Relaxed point defects in CdSrB8O14 (Pm)

Each is one defect in a periodic cell, named by the atoms that it adds and removes. Nearby atoms may have rearranged, and its site needn't be the most stable one. Unless it was free, the lattice is the bulk crystal's, which may come from another functional.

O in place of one Sr atom (B40Cd5O71Sr4, charge -2), loosely relaxed in r2SCAN:
120
Lattice="-4.4297 0 -8.4421 8.7869 0 -4.1639 0 -10.6825 0" pbc="T T T"
O 2.767 -8.321 -11.401
O 2.769 -2.372 -11.379
O 3.148 -0.012 -11.171
O 5.014 -9.249 -10.949
O 5.033 -1.457 -10.942
B 1.398 -8.017 -10.794
Sr 3.154 -5.347 -10.791
B 1.396 -2.668 -10.769
B 3.607 -9.423 -10.688
B 3.617 -1.277 -10.679
O -1.059 -9.288 -9.308
O 3.326 -9.309 -9.269
O 5.965 -7.757 -9.252
O 1.592 -7.747 -9.323
O 5.989 -2.97 -9.254
O 1.587 -2.931 -9.287
O -1.074 -1.382 -9.279
O 3.343 -1.386 -9.255
O 1.145 -5.327 -9.063
O 5.474 -5.347 -8.95
O -0.63 -6.912 -8.92
O 3.724 -6.9 -8.892
O -0.643 -3.763 -8.948
O 3.725 -3.791 -8.885
B 2.938 -8.063 -8.696
B -1.442 -8.037 -8.694
B -1.448 -2.644 -8.681
B 2.941 -2.629 -8.68
B -3.68 -6.646 -8.608
B 0.725 -6.621 -8.569
B 5.117 -6.648 -8.565
B -3.674 -4.04 -8.593
B 0.7 -4.048 -8.556
B 5.127 -4.043 -8.564
Cd -2.936 -10.676 -8.455
Cd 1.413 -0.003 -8.478
Cd 5.821 -0.037 -8.526
O -1.683 -8.386 -7.249
O 2.8 -8.352 -7.18
O 7.172 -8.314 -7.166
O -3.545 -6.865 -7.204
O 1.138 -6.79 -7.23
O 1.002 -3.869 -7.173
O -3.519 -3.847 -7.188
O -1.631 -2.366 -7.196
O 2.788 -2.364 -7.163
O 5.329 -6.836 -7.131
O 5.337 -3.852 -7.126
O 7.165 -2.371 -7.131
O 0.617 -9.174 -6.86
O -1.218 -0.002 -6.949
O 3.151 -0.012 -6.934
O 5.038 -9.25 -6.768
O 0.632 -1.47 -6.793
O 5.03 -1.447 -6.773
B -2.988 -7.991 -6.608
B 1.422 -7.997 -6.617
B 5.792 -8.034 -6.555
Sr 3.084 -5.319 -6.602
Sr 7.488 -5.318 -6.636
B -2.98 -2.712 -6.585
B 1.405 -2.676 -6.579
B -0.787 -9.376 -6.526
B 3.616 -9.42 -6.478
B 5.8 -2.649 -6.55
B -0.784 -1.29 -6.492
B 3.617 -1.28 -6.468
O -1.011 -6.211 -5.979
O 3.348 -9.276 -5.055
O -1.001 -9.222 -5.096
O 1.582 -7.717 -5.094
O 5.985 -7.747 -5.06
O 1.608 -2.944 -5.072
O -1.041 -1.419 -5.071
O 7.752 -9.288 -5.048
O 5.986 -2.938 -5.046
O 3.375 -1.41 -5.041
O 7.752 -1.395 -5.031
O 1.266 -5.331 -4.78
O 5.587 -5.339 -4.803
O 3.75 -6.869 -4.688
O 8.136 -6.879 -4.712
O 3.756 -3.819 -4.661
O 8.14 -3.804 -4.689
O -0.682 -6.784 -4.637
O -0.62 -3.807 -4.641
B -1.486 -8.037 -4.503
B 2.955 -8.035 -4.48
B 7.363 -8.044 -4.465
B -1.42 -2.683 -4.503
B 2.967 -2.648 -4.46
B 0.793 -6.605 -4.396
B 5.148 -6.649 -4.365
B 0.75 -4.039 -4.383
B 7.364 -2.64 -4.447
B 5.152 -4.033 -4.348
Cd 1.44 -0.019 -4.273
Cd 5.843 -0.008 -4.259
O 2.782 -8.302 -2.974
O 0.954 -6.82 -2.972
O 2.792 -2.368 -2.952
O 5.382 -6.806 -2.947
O 1.003 -3.882 -2.941
O 5.391 -3.879 -2.928
O -1.22 -0.002 -2.787
O 3.18 -0.001 -2.756
O 0.643 -9.222 -2.601
O 5.037 -9.212 -2.598
O 0.635 -1.481 -2.594
O 5.042 -1.468 -2.56
B 1.413 -8.016 -2.367
B -0.766 -9.415 -2.302
B 3.63 -9.406 -2.278
Sr 3.118 -5.349 -2.298
B 1.421 -2.676 -2.348
B -0.777 -1.281 -2.293
B 3.628 -1.273 -2.257
O 1.617 -7.718 -0.887
O 1.61 -2.952 -0.856
O 1.156 -5.341 -0.621

O in place of one Sr atom (B40Cd5O71Sr4, charge +1, atomic moments summing to 0.8 μB), loosely relaxed in r2SCAN:
120
Lattice="-4.4297 0 -8.4421 8.7869 0 -4.1639 0 -10.6825 0" pbc="T T T"
O 2.757 -8.303 -11.394
O 2.755 -2.38 -11.395
O 3.1 0 -11.177
O 5.001 -9.261 -11.019
O 4.999 -1.423 -11.022
Sr 3.037 -5.344 -10.863
B 1.379 -8.014 -10.8
B 1.378 -2.67 -10.8
B 3.585 -9.423 -10.712
B 3.584 -1.26 -10.713
O -1.063 -9.284 -9.293
O 3.336 -9.295 -9.283
O 5.975 -7.85 -9.262
O 1.589 -7.727 -9.31
O 6.047 -5.337 -9.316
O 1.59 -2.958 -9.31
O 5.975 -2.83 -9.262
O -1.066 -1.399 -9.293
O 3.336 -1.389 -9.283
O 1.174 -5.342 -9.01
O -0.641 -6.899 -8.941
O 3.78 -6.917 -8.928
O -0.641 -3.785 -8.939
O 3.781 -3.768 -8.93
B 2.881 -8.09 -8.706
B -1.437 -8.033 -8.7
B -1.438 -2.65 -8.7
B 2.882 -2.595 -8.706
Cd -2.931 -10.681 -8.56
B -3.668 -6.662 -8.613
B -3.669 -4.022 -8.614
Cd 5.886 -10.681 -8.476
B 5.052 -7.139 -8.506
B 0.694 -6.63 -8.549
B 0.696 -4.053 -8.55
B 5.054 -3.549 -8.51
Cd 1.398 -0.001 -8.509
O -1.64 -8.331 -7.204
O 2.78 -8.316 -7.195
O -3.527 -6.879 -7.196
O 5.363 -6.862 -7.203
O 0.974 -6.814 -7.164
O 0.973 -3.869 -7.164
O -3.53 -3.803 -7.197
O 5.364 -3.822 -7.205
O -1.641 -2.352 -7.204
O 2.78 -2.368 -7.196
O 7.2 -8.332 -7.136
O 7.199 -2.349 -7.136
O -1.234 -0.001 -6.968
O 3.169 -0.001 -6.967
O 0.628 -9.213 -6.839
O 5.043 -9.229 -6.792
O 0.628 -1.471 -6.841
O 5.044 -1.454 -6.792
B -3 -8.071 -6.67
B -3.001 -2.61 -6.671
B 1.397 -8.019 -6.591
Sr 3.05 -5.341 -6.63
B 1.398 -2.665 -6.592
B -0.771 -9.411 -6.513
B 3.621 -9.417 -6.485
B 5.848 -8.066 -6.521
B 5.847 -2.618 -6.523
B -0.77 -1.272 -6.512
B 3.622 -1.266 -6.485
O -1.944 -5.333 -6.085
O -0.978 -9.297 -5.072
O 3.371 -9.277 -5.067
O 1.597 -7.736 -5.089
O 6.003 -7.732 -5.075
O 6.002 -2.952 -5.076
O 1.597 -2.946 -5.09
O -0.978 -1.385 -5.072
O 3.37 -1.406 -5.067
O 7.774 -9.283 -5.017
O 7.773 -1.4 -5.018
O 1.212 -5.341 -4.799
O 5.59 -5.342 -4.84
O -0.642 -6.896 -4.66
O 3.754 -6.869 -4.717
O 8.148 -6.87 -4.682
O -0.642 -3.786 -4.658
O 3.754 -3.815 -4.718
O 8.147 -3.813 -4.682
B -1.363 -8.08 -4.477
B 2.968 -8.042 -4.483
B -1.363 -2.6 -4.476
B 2.968 -2.642 -4.484
B 7.376 -8.048 -4.448
B 0.742 -6.668 -4.4
B 5.138 -6.645 -4.383
B 0.743 -4.014 -4.401
B 5.138 -4.039 -4.384
B 7.374 -2.635 -4.448
Cd 1.448 0.001 -4.28
Cd 5.804 0 -4.252
O 2.797 -8.298 -2.974
O 0.976 -6.806 -2.965
O 5.367 -6.801 -2.959
O 0.975 -3.876 -2.965
O 5.366 -3.883 -2.96
O 2.796 -2.384 -2.975
O -1.191 0 -2.751
O 3.185 -0.001 -2.752
O 0.665 -9.214 -2.579
O 5.04 -9.209 -2.583
O 0.665 -1.469 -2.579
O 5.039 -1.474 -2.581
B 1.439 -8.015 -2.362
Sr -1.219 -5.344 -2.438
B 1.439 -2.668 -2.362
B -0.738 -9.417 -2.264
B 3.634 -9.407 -2.269
Sr 3.138 -5.34 -2.333
B -0.737 -1.266 -2.264
B 3.634 -1.277 -2.269
O 1.622 -7.716 -0.876
O 1.621 -2.967 -0.876
O 1.181 -5.342 -0.581

O in place of one Sr atom (B40Cd5O71Sr4, charge -1, atomic moments summing to 0.9 μB), loosely relaxed in r2SCAN:
120
Lattice="-4.4297 0 -8.4421 8.7869 0 -4.1639 0 -10.6825 0" pbc="T T T"
O 2.762 -8.318 -11.401
O 2.771 -2.374 -11.374
O 3.15 -0.009 -11.162
O 5.018 -9.242 -10.984
O 5.033 -1.464 -10.947
B 1.394 -8.013 -10.788
Sr 3.131 -5.335 -10.797
B 1.398 -2.668 -10.763
B 3.609 -9.416 -10.695
B 3.619 -1.278 -10.679
O -1.075 -9.286 -9.296
O 3.346 -9.285 -9.272
O 1.589 -7.738 -9.303
O 5.958 -7.743 -9.27
O 5.994 -2.974 -9.254
O 1.6 -2.945 -9.282
O -1.071 -1.388 -9.276
O 3.359 -1.397 -9.251
O 1.156 -5.34 -9.024
O 5.526 -5.348 -8.969
O -0.645 -6.904 -8.945
O 3.722 -6.873 -8.889
O -0.635 -3.772 -8.941
O 3.739 -3.807 -8.879
B -1.451 -8.032 -8.708
B 2.941 -8.048 -8.695
B -1.441 -2.649 -8.68
B 2.952 -2.639 -8.674
B -3.685 -6.643 -8.614
B 0.707 -6.635 -8.569
B 5.109 -6.632 -8.563
B -3.667 -4.038 -8.592
B 5.141 -4.042 -8.564
B 0.708 -4.048 -8.545
Cd 5.781 -0.108 -8.518
Cd -2.951 -0.029 -8.486
Cd 1.429 -0.02 -8.489
O -1.647 -8.332 -7.222
O 2.785 -8.329 -7.179
O 7.175 -8.285 -7.195
O -3.531 -6.851 -7.208
O 1.005 -6.821 -7.179
O -3.504 -3.86 -7.185
O 0.996 -3.871 -7.158
O -1.626 -2.377 -7.196
O 2.789 -2.368 -7.158
O 5.338 -6.812 -7.137
O 5.352 -3.866 -7.127
O 7.172 -2.378 -7.134
O -1.238 -0.01 -6.963
O 3.161 -0.005 -6.94
O 0.622 -9.214 -6.817
O 5.036 -9.225 -6.792
O 0.629 -1.47 -6.805
O 5.03 -1.46 -6.769
B -3.007 -8.004 -6.636
B 1.413 -8.025 -6.61
B 5.782 -8.016 -6.557
Sr 3.085 -5.322 -6.623
Sr 7.497 -5.289 -6.571
B -2.976 -2.713 -6.592
B 1.404 -2.67 -6.578
B -0.795 -9.407 -6.529
B 3.624 -9.414 -6.482
B 5.806 -2.66 -6.545
B -0.787 -1.296 -6.499
B 3.617 -1.278 -6.467
O -1.031 -6.096 -5.89
O -1.032 -9.259 -5.095
O 3.371 -9.272 -5.056
O 7.742 -9.279 -5.063
O 1.605 -7.715 -5.087
O 5.984 -7.735 -5.069
O 1.602 -2.937 -5.066
O -1.031 -1.431 -5.075
O 5.99 -2.941 -5.043
O 3.376 -1.406 -5.04
O 7.75 -1.389 -5.029
O -0.657 -6.8 -4.777
O 1.275 -5.32 -4.793
O 5.588 -5.334 -4.797
O 3.754 -6.86 -4.682
O 8.132 -6.875 -4.709
O 3.753 -3.817 -4.667
O 8.146 -3.796 -4.677
O -0.627 -3.833 -4.65
B -1.562 -8.125 -4.507
B 2.982 -8.04 -4.472
B 7.358 -8.042 -4.469
B -1.417 -2.687 -4.504
B 2.969 -2.643 -4.457
B 0.887 -6.595 -4.399
B 5.15 -6.641 -4.36
B 0.754 -4.018 -4.375
B 7.365 -2.632 -4.441
B 5.149 -4.027 -4.346
Cd 1.451 -0.044 -4.278
Cd 5.841 -0.01 -4.24
O 2.78 -8.297 -2.972
O 0.917 -6.824 -2.995
O 5.385 -6.801 -2.942
O 1.002 -3.883 -2.942
O 5.383 -3.875 -2.924
O 2.796 -2.37 -2.95
O -1.227 -0.002 -2.792
O 3.181 -10.681 -2.75
O 0.637 -9.22 -2.613
O 5.033 -9.204 -2.58
O 0.636 -1.477 -2.583
O 5.045 -1.467 -2.546
B 1.408 -8.022 -2.376
B -0.766 -9.422 -2.309
B 3.627 -9.408 -2.265
Sr 3.133 -5.326 -2.304
B 1.425 -2.674 -2.345
B -0.779 -1.279 -2.292
B 3.63 -1.271 -2.251
O 1.608 -7.712 -0.898
O 1.618 -2.959 -0.858
O 1.148 -5.341 -0.63

O in place of one Cd atom (B40Cd4O71Sr5, charge -2), loosely relaxed in r2SCAN:
120
Lattice="-4.4297 0 -8.4421 8.7869 0 -4.1639 0 -10.6825 0" pbc="T T T"
O 2.739 -8.294 -11.396
O 2.739 -2.388 -11.396
O 3.136 0 -11.18
O 4.982 -9.175 -11.064
O 4.982 -1.507 -11.064
B 1.37 -8.024 -10.803
Sr 3.095 -5.339 -10.82
B 1.37 -2.658 -10.803
B 3.604 -9.419 -10.693
B 3.604 -1.264 -10.693
O -1.051 -9.27 -9.284
O 3.315 -9.266 -9.288
O 6.012 -7.752 -9.281
O 1.58 -7.714 -9.303
O 1.58 -2.968 -9.303
O 6.012 -2.93 -9.281
O -1.051 -1.412 -9.284
O 3.315 -1.417 -9.288
O 1.179 -5.341 -9.062
O 5.575 -5.341 -9.014
O -0.657 -6.856 -8.911
O 3.752 -6.868 -8.923
O -0.658 -3.826 -8.911
O 3.752 -3.814 -8.923
B -1.439 -8.039 -8.69
B 2.96 -8.042 -8.695
B -1.439 -2.643 -8.69
B 2.96 -2.64 -8.694
B 5.154 -6.669 -8.589
B -3.644 -6.649 -8.598
B 0.742 -6.644 -8.608
B -3.644 -4.033 -8.598
B 0.742 -4.038 -8.607
B 5.154 -4.012 -8.589
Cd 1.542 -0.001 -8.512
Cd -2.887 -0.001 -8.387
O 6.441 0 -7.825
O -1.617 -8.312 -7.196
O 2.79 -8.274 -7.177
O -3.42 -6.795 -7.176
O 0.97 -6.776 -7.182
O 5.351 -6.813 -7.162
O -3.42 -3.888 -7.176
O 0.97 -3.906 -7.182
O 5.35 -3.868 -7.162
O -1.617 -2.371 -7.196
O 2.791 -2.408 -7.177
O 7.172 -8.3 -7.144
O 7.172 -2.382 -7.144
O 0.661 -9.189 -6.919
O 0.661 -1.494 -6.919
O -1.188 0 -6.893
O 3.18 0.001 -6.944
B -2.99 -8.035 -6.595
B 1.414 -8.004 -6.611
Sr -1.302 -5.339 -6.593
Sr 3.128 -5.339 -6.598
Sr 7.466 -5.34 -6.582
B 1.414 -2.679 -6.611
B -2.99 -2.647 -6.595
B -0.713 -9.394 -6.475
O 4.971 -9.147 -6.506
B 5.77 -8.025 -6.53
B 5.77 -2.657 -6.53
O 4.971 -1.534 -6.507
B -0.713 -1.289 -6.475
B 3.598 -9.417 -6.426
B 3.597 -1.265 -6.427
O 7.695 -9.283 -5.065
O -0.77 -9.135 -5.088
O 1.556 -7.699 -5.092
O 1.556 -2.984 -5.092
O -0.77 -1.548 -5.088
O 7.695 -1.399 -5.065
O 3.182 -9.322 -5.025
O 6.034 -7.646 -5.045
O 6.034 -3.036 -5.045
O 3.182 -1.36 -5.025
O 1.208 -5.341 -4.822
O 5.523 -5.341 -4.797
O 3.741 -6.916 -4.702
O 8.183 -6.873 -4.652
O 3.74 -3.766 -4.702
O 8.183 -3.809 -4.652
O -0.683 -6.788 -4.636
O -0.683 -3.895 -4.637
B -1.411 -8.054 -4.49
B 2.901 -8.06 -4.464
B -1.411 -2.629 -4.49
B 2.901 -2.622 -4.465
Cd 5.778 -0.001 -4.466
B 7.353 -8.031 -4.444
B 5.129 -6.658 -4.356
B 0.728 -6.63 -4.378
B 0.728 -4.052 -4.378
B 5.128 -4.023 -4.356
B 7.353 -2.651 -4.444
Cd 1.251 -0.001 -4.266
O 2.776 -8.287 -2.946
O 0.982 -6.779 -2.945
O 5.34 -6.8 -2.929
O 0.983 -3.903 -2.945
O 5.34 -3.882 -2.929
O 2.776 -2.396 -2.946
O -1.072 0 -2.912
O 3.143 0 -2.722
O 5.022 -9.213 -2.603
O 5.022 -1.469 -2.603
O 0.634 -9.163 -2.537
O 0.634 -1.519 -2.537
Sr 3.109 -5.339 -2.401
B 3.619 -9.414 -2.269
B -0.776 -9.34 -2.307
B 1.42 -7.989 -2.347
B 1.421 -2.693 -2.347
B -0.776 -1.343 -2.307
B 3.619 -1.268 -2.269
O 1.633 -7.705 -0.856
O 1.633 -2.977 -0.856
O 1.222 -5.341 -0.597

O in place of one Cd atom (B40Cd4O71Sr5, charge -1, atomic moments summing to 0.9 μB), loosely relaxed in r2SCAN:
120
Lattice="-4.4297 0 -8.4421 8.7869 0 -4.1639 0 -10.6825 0" pbc="T T T"
O 2.736 -8.293 -11.393
O 2.735 -2.39 -11.394
O 3.135 0 -11.183
O 4.98 -9.178 -11.051
O 4.98 -1.504 -11.051
B 1.372 -8.014 -10.791
Sr 3.086 -5.34 -10.81
B 1.371 -2.668 -10.791
B 3.601 -9.415 -10.688
B 3.601 -1.267 -10.688
O -1.058 -9.277 -9.281
O 3.311 -9.27 -9.285
O 1.576 -7.714 -9.297
O 6.008 -7.746 -9.28
O 1.575 -2.968 -9.297
O 6.008 -2.936 -9.28
O -1.059 -1.405 -9.281
O 3.311 -1.412 -9.285
O 1.165 -5.341 -9.054
O 5.582 -5.341 -9.002
O -0.667 -6.865 -8.91
O 3.751 -6.871 -8.927
O -0.667 -3.817 -8.91
O 3.751 -3.811 -8.928
B -1.446 -8.046 -8.689
B 2.958 -8.042 -8.695
B -1.447 -2.637 -8.689
B 2.958 -2.64 -8.695
B 5.146 -6.665 -8.583
B -3.653 -6.648 -8.605
B 0.734 -6.646 -8.6
B -3.653 -4.034 -8.605
B 0.734 -4.036 -8.6
B 5.145 -4.017 -8.583
Cd 1.531 0 -8.509
Cd -2.894 -0.001 -8.38
O 6.544 0 -7.901
O -1.619 -8.316 -7.19
O 2.803 -8.283 -7.176
O -3.42 -6.795 -7.184
O 0.97 -6.787 -7.176
O 5.337 -6.818 -7.153
O -3.42 -3.887 -7.184
O 0.97 -3.895 -7.176
O 5.336 -3.864 -7.153
O -1.619 -2.366 -7.19
O 2.803 -2.4 -7.176
O 7.171 -8.281 -7.147
O 7.171 -2.401 -7.147
O 0.666 -9.2 -6.895
O 0.666 -1.483 -6.896
O -1.192 0 -6.89
O 3.181 0 -6.941
O 5.02 -9.196 -6.584
B -2.995 -8.032 -6.599
B 1.42 -8.009 -6.607
Sr -1.302 -5.34 -6.619
Sr 3.112 -5.34 -6.606
Sr 7.464 -5.34 -6.591
B -2.996 -2.651 -6.599
B 1.42 -2.673 -6.607
O 5.02 -1.486 -6.585
B -0.716 -9.396 -6.477
B 5.765 -8.02 -6.529
B 5.765 -2.662 -6.529
B -0.716 -1.287 -6.477
B 3.626 -9.419 -6.449
B 3.625 -1.263 -6.449
O 7.725 -9.255 -5.056
O -0.814 -9.164 -5.073
O 1.57 -7.71 -5.092
O 1.57 -2.973 -5.092
O -0.814 -1.519 -5.073
O 7.724 -1.427 -5.056
O 3.251 -9.302 -5.035
O 6.016 -7.661 -5.043
O 6.016 -3.021 -5.043
O 3.251 -1.38 -5.035
O 1.224 -5.341 -4.807
O 5.539 -5.341 -4.798
O 3.737 -6.896 -4.692
O -0.67 -6.794 -4.662
O -0.67 -3.889 -4.662
O 3.737 -3.786 -4.692
O 8.166 -6.855 -4.649
O 8.166 -3.828 -4.649
B -1.411 -8.029 -4.511
B 2.92 -8.05 -4.469
B -1.411 -2.653 -4.511
B 2.92 -2.632 -4.469
B 7.349 -8.014 -4.432
B 5.126 -6.65 -4.352
B 0.739 -6.633 -4.384
B 0.739 -4.049 -4.384
B 5.125 -4.032 -4.352
B 7.348 -2.668 -4.433
Cd 1.403 0 -4.329
Cd 5.77 -0.001 -4.316
O 2.768 -8.3 -2.952
O 0.964 -6.799 -2.95
O 0.964 -3.883 -2.95
O 2.768 -2.382 -2.952
O 5.342 -6.797 -2.926
O 5.342 -3.885 -2.927
O -1.252 0 -2.807
O 3.151 0 -2.729
O 0.612 -9.196 -2.585
O 5.019 -9.206 -2.587
O 0.611 -1.487 -2.585
O 5.018 -1.476 -2.586
B 1.416 -8.005 -2.361
Sr 3.104 -5.34 -2.396
B 1.416 -2.677 -2.36
B 3.615 -9.412 -2.261
B -0.78 -9.264 -2.286
B -0.78 -1.418 -2.286
B 3.614 -1.27 -2.261
O 1.614 -7.727 -0.865
O 1.614 -2.956 -0.865
O 1.216 -5.341 -0.607

O in place of one B atom (B39Cd5O71Sr5, charge +1, atomic moments summing to 1.8 μB), loosely relaxed in r2SCAN:
120
Lattice="-4.4297 0 -8.4421 8.7869 0 -4.1639 0 -10.6825 0" pbc="T T T"
O 2.753 -2.373 -11.376
O 2.731 -8.279 -11.347
O 3.09 -10.68 -11.128
O 4.961 -9.212 -11.13
O 5.002 -1.438 -10.985
B 1.359 -8.002 -10.752
Sr 3.065 -5.329 -10.823
B 1.383 -2.66 -10.778
B 3.584 -9.402 -10.704
B 3.59 -1.27 -10.685
O 5.697 -7.839 -9.353
O -1.097 -9.254 -9.277
O 3.391 -9.255 -9.269
O 1.584 -7.723 -9.275
O 5.979 -2.963 -9.271
O 1.589 -2.946 -9.281
O -1.068 -1.385 -9.269
O 3.366 -1.415 -9.251
O 5.598 -5.373 -9.01
O 1.165 -5.319 -9.033
O -0.658 -6.845 -8.888
O 3.704 -6.822 -8.85
O -0.67 -3.792 -8.913
O 3.744 -3.832 -8.883
B -1.466 -8.003 -8.715
B 2.957 -8.033 -8.677
B 2.959 -2.656 -8.672
B -1.463 -2.622 -8.695
B 5.13 -6.68 -8.579
B -3.692 -6.625 -8.636
B 0.75 -6.628 -8.586
B 5.146 -4.057 -8.575
B -3.694 -4.007 -8.626
B 0.732 -4.015 -8.589
Cd -2.968 -0.013 -8.55
Cd 1.492 -0.032 -8.545
Cd 5.718 -0.036 -8.421
O -1.64 -8.286 -7.184
O 2.812 -8.311 -7.172
O 5.429 -6.86 -7.163
O -3.448 -6.778 -7.226
O 1.02 -6.773 -7.174
O 0.939 -3.861 -7.161
O -3.473 -3.847 -7.198
O -1.641 -2.35 -7.189
O 2.767 -2.38 -7.162
O 5.367 -3.901 -7.146
O 7.166 -2.387 -7.148
O 0.643 -9.175 -6.976
O 3.175 -0.007 -6.951
O -1.254 -10.641 -6.922
O 5.016 -1.495 -6.779
O 0.619 -1.444 -6.792
B -0.735 -9.358 -6.658
O 5.053 -9.241 -6.744
O 7.245 -8.287 -6.741
Sr -1.37 -5.25 -6.738
B -3.077 -8.019 -6.649
B 1.443 -8.007 -6.637
Sr 7.492 -5.356 -6.569
Sr 3.128 -5.317 -6.612
B 1.389 -2.652 -6.573
B 5.797 -2.685 -6.551
B -3.018 -2.641 -6.6
B 3.632 -9.423 -6.464
B 5.804 -8.044 -6.478
B -0.784 -1.255 -6.477
B 3.612 -1.288 -6.467
O -0.752 -9.232 -5.101
O 1.616 -7.758 -5.11
O 5.98 -2.957 -5.052
O 1.589 -2.944 -5.073
O -1.063 -1.392 -5.063
O 3.381 -9.29 -5.042
O 5.939 -7.734 -4.969
O -0.539 -6.801 -4.962
O 3.364 -1.406 -5.043
O 7.741 -1.399 -5.03
O 7.71 -9.314 -4.928
O 1.214 -5.338 -4.821
O 5.571 -5.343 -4.775
O 3.727 -6.86 -4.667
O -0.647 -3.818 -4.713
O 3.739 -3.817 -4.669
O 8.133 -3.802 -4.668
O -1.17 -8.035 -4.571
O 8.125 -6.869 -4.646
B 2.974 -8.056 -4.469
B -1.445 -2.645 -4.492
B 2.96 -2.642 -4.459
B 7.325 -8.024 -4.383
B 0.86 -6.657 -4.423
B 0.745 -4.015 -4.38
B 7.345 -2.632 -4.448
B 5.115 -6.64 -4.318
B 5.137 -4.03 -4.348
Cd 1.479 -0.041 -4.232
Cd 5.765 -0.009 -4.235
O 2.766 -8.313 -2.966
O 0.898 -6.867 -3.011
O 0.967 -3.876 -2.958
O 2.782 -2.369 -2.951
O 5.327 -6.789 -2.889
O 5.359 -3.865 -2.924
O -1.239 -10.679 -2.757
O 3.183 -10.678 -2.725
O 0.623 -1.471 -2.597
O 0.661 -9.278 -2.483
O 5.027 -9.205 -2.535
O 5.036 -1.462 -2.545
B 1.401 -8.041 -2.363
Sr 3.111 -5.333 -2.38
B 1.407 -2.662 -2.365
B -0.79 -1.286 -2.288
B -0.747 -9.465 -2.196
B 3.62 -9.399 -2.246
B 3.628 -1.27 -2.247
O 1.612 -7.671 -0.895
O 1.596 -2.936 -0.869
O 1.171 -5.315 -0.634

O in place of one B atom (B39Cd5O71Sr5, charge -1), loosely relaxed in r2SCAN:
120
Lattice="-4.4297 0 -8.4421 8.7869 0 -4.1639 0 -10.6825 0" pbc="T T T"
O 2.742 -2.389 -11.388
O 2.736 -8.279 -11.312
O 4.971 -9.242 -11.076
O 3.074 -0.008 -11.088
O 4.987 -1.46 -11.012
Sr 3.064 -5.349 -10.804
B 1.376 -2.664 -10.79
B 3.587 -9.415 -10.674
B 1.358 -8.008 -10.739
B 3.588 -1.281 -10.675
O -1.11 -9.259 -9.292
O 5.742 -7.846 -9.324
O 1.568 -7.732 -9.265
O 1.581 -2.966 -9.293
O 5.987 -2.987 -9.298
O -1.09 -1.402 -9.298
O 3.349 -1.443 -9.258
O 3.384 -9.246 -9.246
O 1.146 -5.328 -9.059
O 5.609 -5.398 -8.999
O -0.668 -6.851 -8.881
O 3.747 -3.854 -8.9
O -0.68 -3.806 -8.925
O 3.673 -6.798 -8.835
B -1.474 -8.022 -8.69
B 2.959 -8.013 -8.669
B 2.963 -2.674 -8.681
B -1.478 -2.634 -8.714
Cd -3.029 -10.651 -8.571
B 5.132 -6.749 -8.583
B -3.694 -6.648 -8.614
B 0.74 -6.631 -8.59
B 5.155 -4.079 -8.588
B -3.706 -4.023 -8.637
B 0.724 -4.028 -8.599
Cd 1.519 -0.031 -8.557
Cd 5.985 -10.216 -8.494
O -1.639 -8.311 -7.189
O 2.82 -8.307 -7.165
O -3.461 -6.797 -7.205
O 1.035 -6.756 -7.185
O -3.488 -3.864 -7.208
O 0.948 -3.882 -7.174
O 5.375 -3.895 -7.163
O -1.651 -2.378 -7.214
O 2.777 -2.403 -7.176
O 7.175 -2.372 -7.172
O 5.348 -6.878 -7.127
O 0.659 -9.15 -7.041
O -1.229 -0.001 -7.019
O 0.619 -1.476 -6.858
O 3.151 -0.015 -6.942
O 7.165 -8.306 -6.779
O 5.028 -1.482 -6.803
B -0.713 -9.397 -6.66
O 5.029 -9.265 -6.674
B 1.451 -8.001 -6.654
Sr -1.391 -5.302 -6.706
B -3.083 -8.022 -6.558
Sr 7.455 -5.453 -6.624
Sr 3.17 -5.347 -6.629
B -3.028 -2.651 -6.614
B 1.399 -2.663 -6.598
B 5.797 -2.66 -6.589
B 5.82 -8.054 -6.453
B -0.782 -1.28 -6.527
B 3.641 -1.286 -6.484
B 3.616 -9.44 -6.45
O -0.693 -9.433 -5.195
O 1.651 -7.731 -5.129
O 5.98 -2.961 -5.068
O 1.585 -2.916 -5.089
O -1.028 -1.416 -5.105
O 3.395 -1.414 -5.057
O 3.344 -9.303 -5.031
O -0.46 -6.813 -5.009
O 7.745 -1.419 -5.033
O 7.755 -9.349 -4.853
O 5.938 -7.755 -4.925
O 5.576 -5.353 -4.772
O 1.295 -5.294 -4.83
O -0.641 -3.834 -4.73
O 3.738 -3.82 -4.687
O 8.119 -3.83 -4.685
O 3.742 -6.868 -4.648
O 8.124 -6.889 -4.63
B 2.971 -8.058 -4.471
B 0.894 -6.607 -4.465
B 7.338 -2.652 -4.462
B -1.443 -2.643 -4.517
B 2.964 -2.631 -4.483
O -0.794 -8.064 -4.446
B 7.333 -8.064 -4.364
B 0.759 -4.006 -4.4
B 5.134 -4.031 -4.364
Cd 5.799 -10.676 -4.27
B 5.131 -6.66 -4.301
Cd 1.346 -10.637 -4.232
O 2.757 -8.309 -2.967
O 0.943 -6.816 -3.027
O 0.958 -3.864 -2.973
O 2.777 -2.373 -2.971
O 5.328 -6.787 -2.868
O 5.346 -3.869 -2.936
O -1.237 -10.66 -2.719
O 3.158 -10.679 -2.744
O 0.624 -1.461 -2.597
O 5.028 -1.462 -2.558
O 5.013 -9.204 -2.543
O 0.627 -9.226 -2.447
B 1.387 -8.014 -2.366
Sr 3.096 -5.338 -2.392
B 1.4 -2.657 -2.381
B 3.6 -9.403 -2.258
B -0.796 -1.271 -2.292
B 3.61 -1.271 -2.27
B -0.821 -9.382 -2.135
O 1.609 -7.667 -0.885
O 1.586 -2.953 -0.885
O 1.167 -5.331 -0.622
